Relaxed surfaces of Th2Al2C3 (Pnnm)

Miller indices refer to the conventional cell with roughly a = 5.4 Å, b = 11.5 Å, c = 3.5 Å. A slab's termination, or an adsorbate's site, needn't be the most stable one. Unless it was free, the lattice is the bulk crystal's, which may come from another functional.

A (031) slab (16 Al, 24 C and 16 Th atoms), relaxed in PBEsol:
56
Lattice="5.3733 0 0 0 15.5484 0 0 0 24.6879" pbc="T T F"
Al 3.59 7.669 8.11
Al 4.47 15.443 8.11
Th 3.613 3.255 8.368
C 3.552 5.705 8.392
Th 4.447 11.029 8.368
C 4.508 13.479 8.392
C 2.82 0.758 8.574
Th 0.823 6.054 8.572
C 5.239 8.533 8.574
Th 1.863 13.828 8.572
C 0.854 3.543 8.728
C 1.832 11.318 8.728
Al 1.03 1.473 9.035
Al 1.656 9.248 9.035
Al 3.691 5.435 10.445
Al 4.368 13.209 10.445
C 3.583 3.364 10.832
C 4.477 11.138 10.832
C 0.117 6.103 10.943
C 2.569 13.877 10.943
Th 3.576 0.838 10.977
Th 4.484 8.612 10.977
C 0.857 1.132 11.196
Th 0.912 3.673 11.173
C 1.83 8.906 11.196
Th 1.774 11.447 11.173
Al 1.761 6.87 11.722
Al 0.925 14.644 11.722
Al 3.612 3.156 12.966
Al 4.448 10.93 12.966
C 3.544 1.12 13.492
Th 4.461 6.353 13.514
C 4.516 8.894 13.492
Th 3.599 14.127 13.514
Th 0.89 1.414 13.711
C 5.256 3.923 13.745
Th 1.797 9.188 13.711
C 2.804 11.697 13.745
C 1.79 6.662 13.856
C 0.897 14.436 13.856
Al 1.682 4.591 14.243
Al 1.005 12.366 14.243
Al 3.717 0.779 15.653
Al 4.343 8.553 15.653
C 4.519 6.483 15.96
C 3.541 14.257 15.96
C 0.134 1.493 16.114
Th 4.55 3.972 16.116
C 2.553 9.268 16.114
Th 3.51 11.746 16.116
C 1.821 4.321 16.296
Th 1.761 6.771 16.32
C 0.865 12.095 16.296
Th 0.926 14.545 16.32
Al 1.783 2.357 16.577
Al 0.904 10.132 16.577

A (100) slab (16 Al, 24 C and 16 Th atoms), relaxed in PBEsol:
56
Lattice="6.9667 0 0 0 11.5129 0 0 0 26.3665" pbc="T T F"
C 0 3.364 8.925
C 3.483 3.412 8.923
Al 1.738 4.504 8.915
Al 5.228 4.504 8.915
Al 0 10.079 9.145
Al 3.483 10.327 9.096
Th 1.763 1.595 9.177
Th 5.204 1.595 9.177
C 1.761 9.085 9.331
C 5.205 9.085 9.331
Th 0 7.275 9.552
Th 3.483 7.342 9.567
C 0 0.181 10.052
C 1.726 5.679 10.487
C 5.241 5.679 10.487
Al 3.483 1.097 11.645
C 1.762 2.249 11.602
C 5.205 2.249 11.602
Th 0 4.098 11.606
Th 3.483 4.091 11.615
Al 0 1.171 11.687
Th 1.717 9.914 12.01
Th 5.25 9.914 12.01
Al 1.741 6.804 12.104
Al 5.226 6.804 12.104
C 0 7.907 12.07
C 3.483 7.918 12.074
C 0 0.009 13.185
C 3.483 11.504 13.182
C 0 3.595 14.293
C 3.483 3.606 14.296
Al 1.743 4.709 14.263
Al 5.224 4.709 14.263
Th 1.766 1.598 14.357
Th 5.2 1.598 14.357
Al 3.483 10.342 14.679
Al 0 10.416 14.721
Th 0 7.422 14.752
Th 3.483 7.415 14.761
C 1.721 9.264 14.765
C 5.246 9.264 14.765
C 1.758 5.834 15.879
C 5.209 5.834 15.879
C 3.483 11.332 16.314
Th 0 4.171 16.8
Th 3.483 4.238 16.815
C 1.722 2.428 17.036
C 5.245 2.428 17.036
Al 3.483 1.434 17.222
Th 1.721 9.917 17.19
Th 5.246 9.917 17.19
Al 0 1.185 17.27
C 0 8.101 17.443
C 3.483 8.149 17.441
Al 1.745 7.009 17.451
Al 5.222 7.009 17.451

A (210) slab (32 Al, 48 C and 32 Th atoms), relaxed in PBEsol:
112
Lattice="6.9667 0 0 0 23.6445 0 0 0 26.0854" pbc="T T F"
Al 0.004 11.85 8.554
Al 3.479 11.85 8.554
C 1.742 10.724 8.749
C 5.225 10.74 8.75
Th 5.225 23.188 8.7
Th 1.742 23.252 8.719
Al 1.742 6.034 9.047
Al 5.225 6.033 9.048
Al 1.742 20.374 8.965
C 3.496 21.409 8.981
C 6.954 21.409 8.981
C 3.487 1.334 9.103
C 6.963 1.334 9.103
Al 5.225 20.142 9.064
C 0.001 4.966 9.228
C 3.482 4.966 9.228
Th 3.486 8.951 9.24
Th 6.964 8.951 9.24
Th 3.517 17.199 9.408
Th 6.933 17.199 9.408
C 1.742 15.485 9.645
Th 5.225 3.142 9.693
Th 1.742 3.152 9.706
C 5.225 15.412 9.665
C 1.742 18.679 9.721
Al 0.011 14.243 9.81
Al 3.472 14.243 9.81
C 1.742 7.471 10.391
C 5.225 7.468 10.397
Al 3.489 0.703 10.994
Al 6.961 0.703 10.994
Th 1.742 11.832 11.273
Th 5.225 11.845 11.272
C 1.742 23.227 11.266
C 5.225 23.21 11.278
C 3.484 9.903 11.636
C 6.966 9.903 11.636
Th 3.484 6.025 11.738
Th 6.966 6.025 11.738
Al 1.742 18.444 11.658
Al 5.225 18.516 11.708
Th 3.487 21.328 11.697
Th 6.963 21.328 11.697
C 0.016 13.629 11.756
C 3.468 13.629 11.756
Al 1.742 8.8 11.855
Al 5.225 8.801 11.857
C 3.51 17.322 11.904
C 6.94 17.322 11.904
C 1.742 4.155 12.121
C 5.225 4.163 12.106
Th 1.742 15.468 12.327
Th 5.225 15.471 12.337
Al 3.49 3.044 12.442
Al 6.96 3.044 12.442
C 1.742 19.877 12.974
C 5.225 19.864 13.111
Al 0.007 13.052 13.643
Al 3.477 13.052 13.643
Th 1.742 0.625 13.748
Th 5.225 0.628 13.759
C 1.742 11.933 13.98
C 5.225 11.941 13.964
Al 1.742 7.295 14.228
Al 5.225 7.296 14.23
C 0.026 22.418 14.181
C 3.457 22.418 14.181
C 3.499 2.467 14.329
C 6.951 2.467 14.329
Th 0.001 10.071 14.347
Th 3.482 10.071 14.347
C 0.001 6.193 14.449
C 3.482 6.193 14.449
Th 0.004 18.412 14.389
Th 3.48 18.412 14.389
Al 1.742 21.225 14.378
Al 5.225 21.297 14.427
Th 1.742 4.251 14.813
Th 5.225 4.264 14.813
C 1.742 16.53 14.807
C 5.225 16.514 14.819
Al 0.006 15.393 15.092
Al 3.478 15.393 15.092
C 1.742 8.628 15.688
C 5.225 8.625 15.694
Al 3.495 1.853 16.276
Al 6.956 1.853 16.276
C 5.225 0.611 16.441
C 1.742 0.685 16.42
Th 5.225 12.944 16.379
Th 1.742 12.955 16.393
C 5.225 21.062 16.364
Th 0.034 22.541 16.677
Th 3.45 22.541 16.677
Th 0.002 7.145 16.845
Th 3.481 7.145 16.845
C 3.485 11.13 16.857
C 6.965 11.13 16.857
Al 1.742 10.063 17.037
Al 5.225 10.062 17.038
C 0.004 14.762 16.982
C 3.479 14.762 16.982
Al 1.742 19.598 17.021
C 0.012 18.331 17.105
C 3.471 18.331 17.105
Al 5.225 19.366 17.12
C 1.742 5.356 17.335
C 5.225 5.372 17.336
Th 5.225 16.488 17.366
Th 1.742 16.553 17.385
Al 3.488 4.246 17.531
Al 6.963 4.246 17.531

A (021) slab (16 Al, 24 C and 16 Th atoms), relaxed in PBEsol:
56
Lattice="5.3733 0 0 0 13.4567 0 0 0 27.2536" pbc="T T F"
Th 4.41 0.431 7.819
C 2.04 0.639 8.085
Al 3.52 10.652 8.279
C 5.131 11.694 8.476
C 3.59 8.782 8.85
Al 1.619 12.331 8.886
Th 0.787 9.186 8.975
Th 3.623 6.438 9.322
C 0.853 6.789 9.628
Al 4.479 3.155 9.676
C 2.842 4.068 10.013
C 4.495 1.175 10.17
Th 1.823 1.622 10.256
Al 1.046 4.847 10.357
Al 3.676 8.992 10.918
Th 4.471 12.192 10.891
C 1.751 12.585 11.056
C 0.093 9.765 11.253
C 3.573 7.066 11.744
Al 1.738 10.664 11.888
Th 0.936 7.434 12.015
Al 4.38 1.392 12.332
Th 3.591 4.613 12.346
C 0.892 4.935 12.505
C 2.656 2.158 12.87
C 4.482 12.949 13.26
Al 0.967 3.026 13.354
Th 1.765 13.322 13.428
Th 4.451 10.401 13.825
Al 3.654 7.24 13.9
C 1.795 10.774 13.994
C 5.343 8.109 14.383
C 3.579 5.331 14.748
Th 0.904 5.653 14.907
Al 1.693 8.874 14.921
Th 3.622 2.832 15.238
Al 4.425 13.059 15.365
C 0.886 3.2 15.51
C 2.78 0.501 16
C 4.438 11.138 16.198
Al 0.99 1.274 16.336
Th 1.784 11.531 16.363
Al 3.733 5.419 16.897
Th 4.51 8.645 16.997
C 1.809 9.092 17.084
C 0.156 6.198 17.24
C 3.54 3.477 17.625
Al 1.792 7.111 17.578
Th 0.936 3.829 17.931
Th 3.473 1.08 18.279
C 0.903 1.485 18.403
Al 4.306 11.392 18.368
C 2.444 12.029 18.778
Al 0.834 13.071 18.974
C 4.727 9.628 19.168
Th 1.723 9.835 19.434

A (110) slab (24 Al, 36 C and 24 Th atoms), relaxed in PBEsol with the first 34 atoms held:
84
Lattice="6.9667 0 0 0 12.7051 0 0 0 30.2272" pbc="T T F"
Al 1.742 12.513 12.222
Al 5.225 12.513 12.222
Th 0 9.74 12.679
Th 3.483 9.74 12.679
Al 0 4.368 13.059
Al 3.483 4.368 13.059
C 1.742 8.032 13.433
C 5.225 8.032 13.433
C 1.742 3.331 13.635
C 5.225 3.331 13.635
Al 0 6.995 14.009
Al 3.483 6.995 14.009
Th 0 1.622 14.389
Th 3.483 1.622 14.389
Al 1.742 11.554 14.846
Al 5.225 11.554 14.846
C 0 10.447 15.271
C 3.483 10.447 15.271
Th 1.742 4.864 15.841
Th 5.225 4.864 15.841
C 1.742 0.465 15.969
C 5.225 0.465 15.969
C 0 6.817 15.969
C 3.483 6.817 15.969
Th 1.742 8.771 16.096
Th 5.225 8.771 16.096
C 0 3.188 16.667
C 3.483 3.188 16.667
Al 1.742 2.081 17.091
Al 5.225 2.081 17.091
Th 0 12.013 17.548
Th 3.483 12.013 17.548
Al 0 6.64 17.928
Al 3.483 6.64 17.928
Th 0 7.236 8.021
Al 3.483 2.175 8.324
Al 0 2.079 8.357
C 1.608 5.791 8.726
C 5.359 5.791 8.726
C 1.751 1.064 8.773
C 5.216 1.064 8.773
Al 3.483 4.955 8.952
Al 0 4.6 9.104
Th 0 12.114 9.638
Th 3.483 12.173 9.63
Al 1.815 9.238 10.039
Al 5.152 9.238 10.039
C 0 8.257 10.221
C 3.483 8.204 10.526
Th 1.749 2.686 11.001
Th 5.218 2.686 11.001
C 0 4.476 11.129
C 3.483 4.574 11.058
C 1.73 10.904 11.059
C 5.236 10.904 11.059
Th 1.744 6.442 11.199
Th 5.223 6.442 11.199
C 0 0.864 11.758
C 3.483 0.853 11.774
C 1.751 10.272 18.35
C 5.216 10.272 18.35
C 1.742 5.609 18.514
C 5.225 5.609 18.514
Al 0 9.217 18.849
Al 3.483 9.211 18.854
Th 3.483 3.873 19.17
Th 0 3.874 19.251
Al 1.614 1.073 19.815
Al 5.353 1.073 19.815
C 0 12.548 20.108
C 3.483 0.084 20.322
Th 1.747 7.14 20.628
Th 5.22 7.14 20.628
C 0 9.065 20.841
C 3.483 9.074 20.842
Th 1.728 10.828 20.811
Th 5.239 10.828 20.811
C 1.871 2.744 20.87
C 5.095 2.744 20.87
C 0 5.435 21.436
C 3.483 5.449 21.537
Al 1.726 4.441 21.829
Al 5.241 4.441 21.829
Th 3.483 1.69 22.082
